Relaxed surfaces of VO2 (P-3m1)

Miller indices refer to the conventional cell with roughly a = 2.9 Å, c = 4.5 Å. A slab's termination, or an adsorbate's site, needn't be the most stable one. Unless it was free, the lattice is the bulk crystal's, which may come from another functional.

A (0001) slab (6 O and 3 V atoms, net moment 3 μB), relaxed in r2SCAN:
9
Lattice="2.8795 0 0 -1.4397 2.4937 0 0 0 25.9159" pbc="T T F"
O 1.44 0.831 7.287
V 0 0 8.26
O 0 1.662 9.234
O 1.44 0.831 11.984
V 0 0 12.958
O 0 1.662 13.931
O 1.44 0.831 16.682
V 0 0 17.656
O 0 1.662 18.629
